Relaxed structures: Fm-3m PtSn2(111) on Fm-3m Cu(111)

1 cell of PtSn2(111) on 3 of Cu(111), with [1-10] along [1-21]; the film is strained by −4.2% and −4.2% in the plane and +6.0% along its normal. The learned potential PET-MAD placed the film on the substrate, for up to three pairs of terminations. DFT then relaxed up to 6 Å on each side of the interface, with the rest of the substrate held and the rest of the film rigid, and the same atoms of each slab alone.

The interface (18 Cu, 4 Pt and 8 Sn atoms), relaxed in r2SCAN+rVV10:
30
Lattice="0 4.3716 0 -3.7859 -2.1858 0 0 0 40.32" pbc="T T F"
Cu -3.785 0.724 7.058
Cu -1.261 0.724 7.058
Cu -2.523 2.909 7.058
Cu -2.524 1.452 9.085
Cu 0 1.452 9.085
Cu -1.262 3.638 9.085
Cu -2.519 0.002 11.118
Cu -3.781 2.188 11.118
Cu -1.257 2.188 11.118
Cu -2.521 -1.452 13.165
Cu -1.26 0.726 13.165
Cu -0.005 2.916 13.164
Cu -1.273 -0.73 15.223
Cu -2.531 1.462 15.192
Cu -0.011 1.462 15.203
Cu -2.52 0.019 17.249
Cu -3.784 2.167 17.236
Cu -1.288 2.188 17.257
Sn -3.775 -0.757 19.43
Pt -2.515 1.426 20.546
Sn -1.249 3.62 21.464
Sn -2.488 1.476 23.343
Pt -1.222 -0.701 24.378
Sn -3.747 -0.703 25.398
Sn -1.222 -0.703 27.246
Pt -3.745 -0.703 28.299
Sn -2.485 1.484 29.337
Sn -3.745 -0.701 31.202
Pt -2.483 1.484 32.11
Sn -1.222 -0.702 33.286

The strained slab of Fm-3m PtSn2(111) alone (4 Pt and 8 Sn atoms), relaxed in r2SCAN+rVV10:
12
Lattice="0 4.3716 0 -3.7859 -2.1858 0 0 0 28" pbc="T T F"
Sn -0.026 1.39 7.071
Pt -2.562 1.369 8.258
Sn -1.295 3.565 9.119
Sn -2.518 1.448 11.017
Pt -1.25 3.645 12.049
Sn -3.777 -0.731 13.07
Sn -1.252 3.64 14.918
Pt -3.775 -0.731 15.971
Sn -2.514 1.456 17.01
Sn -3.775 -0.729 18.875
Pt -2.512 1.456 19.782
Sn -1.252 3.641 20.959
